Relaxed point defects in YKBaCaTe4 (P2/m)

Each is one defect in a periodic cell, named by the atoms that it adds and removes. Nearby atoms may have rearranged, and its site needn't be the most stable one. Unless it was free, the lattice is the bulk crystal's, which may come from another functional.

One Te vacancy (Ba8Ca8K8Te31Y8, net moment 1 μB), relaxed in r2SCAN+rVV10:
63
Lattice="5.7864 -9.1756 7.5676 0 18.3512 0 0.7116 -9.1756 22.6768" pbc="T T T"
Te 1.205 6.867 1.74
Te 1.205 16.072 1.74
Te 1.195 11.47 1.765
K 2.869 0.019 3.755
K 2.869 4.568 3.755
K 2.891 9.188 3.782
K 2.891 13.751 3.782
Ba 1.612 -2.292 7.574
Ba 1.629 2.294 7.585
Ba 1.612 6.88 7.574
Ba 1.629 11.47 7.562
Te 3.395 -4.613 9.47
Te 3.328 -0.008 9.483
Te 3.328 4.596 9.483
Te 3.395 9.201 9.47
K 0.366 -4.589 11.332
Ca 4.529 -2.288 11.35
K 0.358 -0.007 11.342
K 0.358 4.595 11.342
Ca 4.529 6.876 11.35
K 0.366 9.177 11.332
Ca 4.422 -6.882 11.43
Ca 4.508 2.294 11.352
Te 5.728 -9.158 13.194
Te 5.728 -4.606 13.194
Te 5.721 0.003 13.213
Te 5.721 4.585 13.213
Te 2.024 -6.882 13.388
Te 2.062 -2.301 13.364
Te 2.027 2.294 13.374
Te 2.062 6.889 13.364
Y 3.249 -9.177 15.136
Y 3.249 -4.587 15.136
Y 3.25 0.001 15.121
Y 3.25 4.587 15.121
Te 4.453 -6.882 16.885
Te 4.451 -2.291 16.881
Te 4.453 2.294 16.875
Te 4.451 6.879 16.881
Te 0.785 -4.591 17.047
Te 0.764 0.008 17.031
Te 0.764 4.58 17.031
Te 0.785 9.178 17.047
Ca 1.99 -6.882 18.899
Ca 1.989 -2.282 18.883
Ca 1.987 2.294 18.895
Ca 1.989 6.869 18.883
Te 3.173 -9.172 20.787
Te 3.173 -4.591 20.787
Te 3.173 0.001 20.76
Te 3.173 4.587 20.76
Ba 4.889 -11.486 22.675
Ba 4.893 -6.882 22.673
Ba 4.889 -2.278 22.675
Y 0.712 0.026 22.674
Ba 4.859 2.294 22.692
Y 0.712 4.561 22.674
Te 5.264 -11.411 28.439
Te 5.264 -2.352 28.439
Te 5.282 -6.882 28.471
Te 5.357 -16.057 28.557
Y 6.441 -13.606 30.126
Y 6.441 -0.157 30.126
